Relaxed surfaces of SLi2 (P63/mmc)

Miller indices refer to the conventional cell with roughly a = 3.9 Å, c = 7.0 Å. A slab's termination, or an adsorbate's site, needn't be the most stable one. Unless it was free, the lattice is the bulk crystal's, which may come from another functional.

A (11-26) slab (44 Li and 22 S atoms), relaxed in r2SCAN+rVV10:
66
Lattice="6.7471 0 0 0 13.6504 0 0 0 24.2348" pbc="T T F"
Li 3.372 0.715 6.674
Li 0.001 7.54 6.674
S 1.377 1.452 7.495
Li 3.279 6.253 7.508
S 1.997 8.277 7.495
Li 0.094 13.079 7.508
S 5.561 6.155 8.057
S 4.56 12.98 8.057
Li 0.174 3.738 8.218
Li 3.2 10.563 8.218
Li 0.943 6.613 8.89
Li 2.43 13.438 8.89
Li 2.993 2.532 9.108
Li 0.381 9.357 9.108
S 2.204 4.726 9.172
S 1.17 11.551 9.172
Li 0.384 1.206 9.658
Li 4.48 4.87 9.692
Li 2.989 8.031 9.658
Li 5.641 11.695 9.692
S 5.53 2.828 10.143
S 4.59 9.653 10.143
Li 4.554 0.485 10.172
Li 5.567 7.31 10.172
Li 1.068 3.384 10.945
Li 2.305 10.209 10.945
S 2.325 1.225 11.129
S 1.049 8.05 11.129
Li 2.218 5.722 11.23
Li 1.156 12.547 11.23
Li 4.595 1.73 12.127
Li 5.526 4.204 12.107
S 4.4 6.38 12.117
Li 5.526 8.555 12.127
Li 4.595 11.029 12.107
S 5.721 13.205 12.117
Li 1.156 0.212 13.005
Li 2.218 7.037 13.005
S 1.049 4.709 13.106
S 2.325 11.535 13.106
Li 2.305 2.55 13.29
Li 1.068 9.375 13.29
S 4.59 3.106 14.092
Li 5.567 5.449 14.063
S 5.53 9.932 14.092
Li 4.554 12.274 14.063
Li 5.641 1.064 14.543
Li 4.48 7.89 14.543
Li 2.989 4.728 14.577
Li 0.384 11.554 14.577
S 1.17 1.208 15.062
Li 0.381 3.402 15.127
S 2.204 8.033 15.062
Li 2.993 10.227 15.127
Li 0.943 6.147 15.345
Li 2.43 12.972 15.345
Li 3.2 2.196 16.016
Li 0.174 9.021 16.016
S 5.561 6.604 16.178
S 4.56 13.429 16.178
S 1.997 4.482 16.739
Li 3.279 6.506 16.727
S 1.377 11.307 16.739
Li 0.094 13.331 16.727
Li 0.001 5.219 17.561
Li 3.372 12.044 17.561
